Relaxed surfaces of Nb3B4Ga2 (Immm)

Miller indices refer to the conventional cell with roughly a = 3.3 Å, b = 3.1 Å, c = 20.1 Å. A slab's termination, or an adsorbate's site, needn't be the most stable one. Unless it was free, the lattice is the bulk crystal's, which may come from another functional.

A (001) slab (4 B, 2 Ga and 3 Nb atoms), relaxed in RPBE:
9
Lattice="3.1361 0 0 0 3.3242 0 0 0 23.4953" pbc="T T F"
Ga 0 1.662 7.43
Nb 1.568 0 9.104
B 0 1.662 9.913
B 1.568 1.662 10.819
Nb 0 0 11.748
B 1.568 1.662 12.676
B 0 1.662 13.582
Nb 1.568 0 14.392
Ga 0 1.662 16.065

A (001) slab with H added as an adsorbate (16 B, 8 Ga, 1 H and 12 Nb atoms), relaxed in RPBE with the first 20 atoms held:
37
Lattice="0 6.6484 0 -6.2721 -3.3242 0 0 0 23.4953" pbc="T T F"
Ga -3.136 -1.662 6.18
Ga -3.136 1.662 6.18
Ga 0 1.662 6.18
Ga 0 4.986 6.18
Nb -4.704 0 7.854
Nb -1.568 0 7.854
Nb -4.704 3.324 7.854
Nb -1.568 3.324 7.854
B -3.136 -1.662 8.663
B -3.136 1.662 8.663
B 0 1.662 8.663
B 0 4.986 8.663
B -4.704 -1.662 9.569
B -4.704 1.662 9.569
B -1.568 1.662 9.569
B -1.568 4.986 9.569
Nb -3.136 0 10.498
Nb 0 0 10.498
Nb -3.136 3.324 10.498
Nb 0 3.324 10.498
B -4.702 -1.662 11.426
B -4.705 1.662 11.433
B -1.57 1.662 11.426
B -1.567 4.986 11.434
B -3.145 1.662 12.327
B 0 1.662 12.297
B -3.127 4.986 12.327
B 0 4.987 12.322
Nb -4.722 -0.017 13.153
Nb -1.55 0.018 13.153
Nb -4.722 3.342 13.153
Nb -1.55 3.307 13.153
Ga -3.163 -1.662 14.785
Ga -6.271 1.66 14.767
Ga -3.108 1.662 14.784
Ga -6.271 -1.668 15.073
H -0.002 1.667 16.653
